Relaxed structures: BiF3

One point defect at a time was put into BiF3: F vacancy (3-fold site); H interstitial. The perfect cell has 32 atoms. Its lattice was held, and the atoms relaxed.

BiF3 (Pnma), relaxed in HSE06:
{"group": "Pnma", "cell": {"a": 6.525, "b": 7.015, "c": 5.108}, "sites": [["Bi", "4c", 0.1291, 0.75, 0.0221], ["F", "4c", 0.0512, 0.25, 0.3416], ["F", "8d", 0.1561, 0.0576, 0.8495]]}

BiF3 (Pnma), relaxed in PBEsol:
{"group": "Pnma", "cell": {"a": 6.504, "b": 7.044, "c": 4.867}, "sites": [["Bi", "4c", 0.1349, 0.75, 0.0335], ["F", "4c", 0.0375, 0.25, 0.3709], ["F", "8d", 0.1625, 0.06, 0.8558]]}

BiF3 (Pnma), relaxed in r2SCAN:
{"group": "Pnma", "cell": {"a": 6.552, "b": 7.051, "c": 4.814}, "sites": [["Bi", "4c", 0.1359, 0.75, 0.0353], ["F", "4c", 0.0366, 0.25, 0.3756], ["F", "8d", 0.1638, 0.0594, 0.8596]]}

BiF3 (Pnma), relaxed in r2SCAN+D3(BJ)-ATM (doubtful: it relaxed to a cell whose proportions differ from the given one's by over 8%):
{"group": "Pnma", "cell": {"a": 6.562, "b": 7.067, "c": 4.711}, "sites": [["Bi", "4c", 0.1374, 0.75, 0.0412], ["F", "4c", 0.0321, 0.25, 0.3881], ["F", "8d", 0.1655, 0.0604, 0.866]]}

A neutral F vacancy (3-fold site) in BiF3 (Pnma), 32-atom cell, spin-polarized, relaxed in HSE06:
31
Lattice="-6.5254 5.1083 0 6.5254 5.1083 0 0 -5.1083 -7.0151" pbc="T T T"
F 0.311 -3.411 -7.006
Bi 2.4 -2.563 -7.002
F -3.261 0.665 -6.964
F 3.563 0.811 -7.012
F 0.474 1.671 -6.983
Bi 2.433 2.712 -6.972
Bi 5.614 -0.159 -6.923
Bi -0.7 -0.215 -6.823
F -2.186 -1.79 -5.68
F -2.242 3.327 -5.712
F 0.939 4.269 -5.738
F 5.455 0.74 -4.918
F -1.025 0.826 -4.869
F 2.251 1.82 -4.892
F -4.383 1.944 -4.841
F -0.359 -1.686 -3.615
Bi 4.182 2.438 -3.501
Bi -2.422 2.489 -3.456
F -0.35 3.383 -3.499
F 3.015 4.317 -3.503
F -3.563 4.367 -3.509
Bi 0.848 0.21 -3.368
Bi 0.884 5.235 -3.435
F -0.879 6.023 -2.315
F -0.967 0.81 -2.208
F 2.122 1.748 -2.19
F -4.292 1.78 -2.182
F 4.272 3.196 -1.356
F -2.191 3.269 -1.38
F -5.525 4.336 -1.436
F 1.048 4.365 -1.408

A neutral F vacancy (3-fold site) in BiF3 (Pnma), 32-atom cell, spin-polarized, relaxed in PBEsol (doubtful):
31
Lattice="-6.5035 4.8673 0 6.5035 4.8673 0 0 -4.8673 -7.044" pbc="T T T"
F 0.191 -3.059 -7.019
Bi 2.347 -2.278 -7.023
Bi -0.826 -0.213 -6.99
Bi 5.602 -0.166 -7.024
F -2.957 0.65 -7.028
F 0.296 1.767 -7.036
Bi 2.386 2.625 -7.041
F -2.197 -1.74 -5.69
F -2.214 3.142 -5.72
F 1.049 4.184 -5.736
F -1.028 0.72 -4.864
F 2.179 1.691 -4.9
F -1.095 5.546 -4.872
F -4.346 1.809 -4.839
F -0.279 -1.829 -3.564
F 2.996 4.221 -3.559
Bi 0.885 0.147 -3.501
Bi 4.108 2.243 -3.507
Bi -2.356 2.289 -3.51
F -0.248 3.083 -3.546
F -3.437 4.273 -3.495
Bi 0.873 5.051 -3.503
F -1.021 0.698 -2.215
F -4.293 1.746 -2.184
F 2.118 1.7 -2.206
F -1.02 5.579 -2.176
F -5.458 4.147 -1.38
F 1.091 4.167 -1.394
F -2.142 3.117 -1.336
F 4.247 3.155 -1.347
F 3.492 5.514 -0.001

A neutral F vacancy (3-fold site) in BiF3 (Pnma), 32-atom cell, spin-polarized, relaxed in r2SCAN:
31
Lattice="-6.5522 4.8137 0 6.5522 4.8137 0 0 -4.8137 -7.0511" pbc="T T T"
Bi 2.376 -2.349 -7.05
Bi 5.618 -0.222 -7.007
F -3.365 0.496 -7.015
F 0.356 1.793 -7.039
Bi 2.46 2.682 -7.029
Bi -0.692 -0.19 -6.904
F -2.164 -1.715 -5.695
F -2.224 3.057 -5.734
F 1.025 4.111 -5.727
F 5.441 0.65 -4.918
F -1.051 0.735 -4.86
F 2.213 1.707 -4.93
F -4.431 1.888 -4.837
F -0.294 -1.766 -3.605
Bi 4.185 2.198 -3.541
Bi -2.399 2.291 -3.47
F -0.228 3.005 -3.523
F 3.064 4.213 -3.542
F -3.467 4.276 -3.495
Bi 0.905 4.985 -3.491
Bi 0.86 0.212 -3.441
F -0.985 5.547 -2.29
F -1.026 0.669 -2.22
F 2.091 1.721 -2.201
F -4.323 1.752 -2.183
F -2.127 3.069 -1.357
F -5.505 4.112 -1.427
F 1.094 4.156 -1.396
F 4.292 2.998 -1.341
F 0.236 1.725 -0.007
F 3.552 5.466 -0.008

A neutral F vacancy (3-fold site) in BiF3 (Pnma), 32-atom cell, spin-polarized, relaxed in r2SCAN+D3(BJ)-ATM (doubtful: it relaxed to a cell whose proportions differ from the given one's by over 8%):
31
Lattice="-6.5624 4.7108 0 6.5624 4.7108 0 0 -4.7108 -7.0666" pbc="T T T"
F 0.312 1.816 -7.055
Bi 5.635 -0.248 -7.032
F -3.381 0.462 -7.032
Bi 2.473 2.649 -7.047
Bi -0.689 -0.193 -6.926
F -2.219 2.955 -5.752
F -2.165 -1.7 -5.715
F 1.044 4.052 -5.732
F -1.056 0.687 -4.86
F 2.204 1.671 -4.943
F -1.121 5.32 -4.92
F -4.449 1.89 -4.842
F -0.272 -1.781 -3.604
F 3.085 4.183 -3.56
Bi 0.858 0.23 -3.454
Bi 4.19 2.12 -3.549
Bi -2.405 2.219 -3.476
F -0.189 2.877 -3.526
F -3.444 4.235 -3.494
Bi 0.907 4.9 -3.509
F -1.011 5.388 -2.294
F -1.046 0.622 -2.227
F -4.334 1.742 -2.197
F 2.096 1.719 -2.206
F -2.128 2.983 -1.352
F -5.505 4.049 -1.421
F 1.107 4.099 -1.396
F 4.304 2.919 -1.34
F 0.22 1.728 -0.013
Bi 2.377 2.454 -0.001
F 3.538 5.295 -0.009

A neutral H interstitial in BiF3 (Pnma), 32-atom cell, spin-polarized, relaxed in HSE06:
33
Lattice="-6.5254 5.1083 0 6.5254 5.1083 0 0 -5.1083 -7.0151" pbc="T T T"
F -3.131 0.701 -6.881
Bi 2.289 -2.504 -6.835
F 0.228 -3.412 -6.7
F -2.252 3.101 -5.653
F -2.318 -1.784 -5.591
F 1.132 -0.797 -5.56
F 0.921 4.315 -5.613
F 2.124 1.736 -4.792
F -4.322 1.769 -4.759
F 4.863 0.549 -4.682
F -0.781 0.934 -4.712
H -2.374 5.076 -4.257
F -3.315 4.411 -3.616
F -2.828 -0.164 -3.463
Bi 1.01 0.164 -3.542
Bi -2.318 2.181 -3.47
F -0.389 -1.693 -3.45
Bi 4.083 2.767 -3.4
F -0.435 3.354 -3.434
Bi 1.072 4.962 -3.439
F 2.126 1.812 -2.068
F 2.229 6.897 -2.089
F -0.852 0.884 -2.014
F -1.331 5.97 -1.983
F -2.259 3.35 -1.251
F 4.232 3.451 -1.257
F -5.524 4.285 -1.237
F 0.833 4.307 -1.211
Bi 5.679 4.904 -0.052
Bi -1.001 5.047 -0.094
F 3.567 5.876 -0.025
F 0.28 6.876 -0.039
Bi 2.381 7.717 -0.01

A neutral H interstitial in BiF3 (Pnma), 32-atom cell, spin-polarized, relaxed in PBEsol:
33
Lattice="-6.5035 4.8673 0 6.5035 4.8673 0 0 -4.8673 -7.044" pbc="T T T"
Bi 5.649 -0.307 -7.036
Bi 2.404 2.567 -7.004
Bi 2.247 -2.328 -6.873
F -3.17 0.557 -6.91
F 0.17 -3.166 -6.774
F -2.225 2.986 -5.693
F -2.225 -1.707 -5.647
F 1.08 -0.695 -5.626
F 0.983 4.152 -5.643
F 4.929 0.49 -4.774
F -0.882 0.817 -4.782
F 2.157 1.741 -4.81
F -4.343 1.737 -4.747
H -2.401 4.804 -4.336
F -3.292 4.311 -3.657
F -2.885 -0.176 -3.465
Bi 0.92 0.217 -3.493
F -0.321 -1.687 -3.434
Bi -2.344 2.065 -3.433
Bi 4.092 2.505 -3.394
F -0.299 3.013 -3.446
Bi 1.022 4.822 -3.423
F -0.894 0.781 -2.055
F 2.142 1.753 -2.098
F 2.187 6.576 -2.095
F -1.288 5.648 -2.042
F -2.222 3.154 -1.267
F 4.224 3.202 -1.255
F -5.407 4.158 -1.277
F 0.893 4.139 -1.188
Bi -0.98 4.807 -0.018
F 3.517 5.487 -0.002
F 0.168 6.778 -0.008

A neutral H interstitial in BiF3 (Pnma), 32-atom cell, spin-polarized, relaxed in r2SCAN:
33
Lattice="-6.5522 4.8137 0 6.5522 4.8137 0 0 -4.8137 -7.0511" pbc="T T T"
F 3.503 0.574 -7.047
Bi 2.424 2.531 -7.011
Bi 2.268 -2.281 -6.877
F -3.211 0.533 -6.926
F 0.188 -3.103 -6.785
F -2.223 2.923 -5.699
F -2.231 -1.722 -5.65
F 1.097 -0.677 -5.613
F 0.967 4.123 -5.649
F 4.944 0.467 -4.799
F -0.881 0.802 -4.77
F -4.362 1.715 -4.766
F 2.148 1.747 -4.815
H -2.42 4.755 -4.382
F -3.335 4.274 -3.671
F -2.867 -0.2 -3.466
Bi 0.944 0.237 -3.499
F -0.318 -1.683 -3.424
Bi -2.345 2.042 -3.439
Bi 4.162 2.463 -3.387
F -0.305 2.981 -3.442
Bi 1.015 4.8 -3.431
F -0.904 0.777 -2.05
F 2.153 1.776 -2.099
F 2.207 6.519 -2.096
F -1.34 5.558 -2.027
F -2.226 3.095 -1.254
F 4.293 3.149 -1.267
F -5.451 4.133 -1.27
F 0.87 4.12 -1.177
Bi 5.711 4.502 -0.008
Bi -1.001 4.744 -0.011
F 0.16 6.721 -0.023

A neutral H interstitial in BiF3 (Pnma), 32-atom cell, spin-polarized, relaxed in r2SCAN+D3(BJ)-ATM (doubtful: it relaxed to a cell whose proportions differ from the given one's by over 8%):
33
Lattice="-6.5624 4.7108 0 6.5624 4.7108 0 0 -4.7108 -7.0666" pbc="T T T"
Bi -0.995 -0.101 -7.053
F 3.444 0.499 -7.04
Bi 2.442 2.491 -7.015
Bi 2.289 -2.188 -6.894
F -3.22 0.485 -6.945
F 0.187 -2.974 -6.828
F -2.212 -1.718 -5.675
F -2.215 2.839 -5.712
F 0.976 4.067 -5.664
F 1.094 -0.613 -5.628
F 4.957 0.43 -4.823
F -0.937 0.738 -4.789
F -4.37 1.697 -4.77
F 2.166 1.769 -4.814
H -2.451 4.648 -4.428
F -3.369 4.219 -3.699
F -2.904 -0.211 -3.467
Bi 0.916 0.307 -3.498
F -0.289 -1.657 -3.426
Bi -2.369 1.998 -3.446
Bi 4.205 2.368 -3.378
F -0.23 2.811 -3.449
Bi 0.996 4.726 -3.436
F -0.951 0.729 -2.055
F 2.189 1.776 -2.103
F 2.208 6.4 -2.113
F -1.341 5.386 -2.04
F 4.332 3.049 -1.264
F -5.455 4.091 -1.273
F -2.22 2.99 -1.244
F 0.892 4.064 -1.175
Bi 5.746 4.387 -0.006
F 0.129 6.633 -0.014
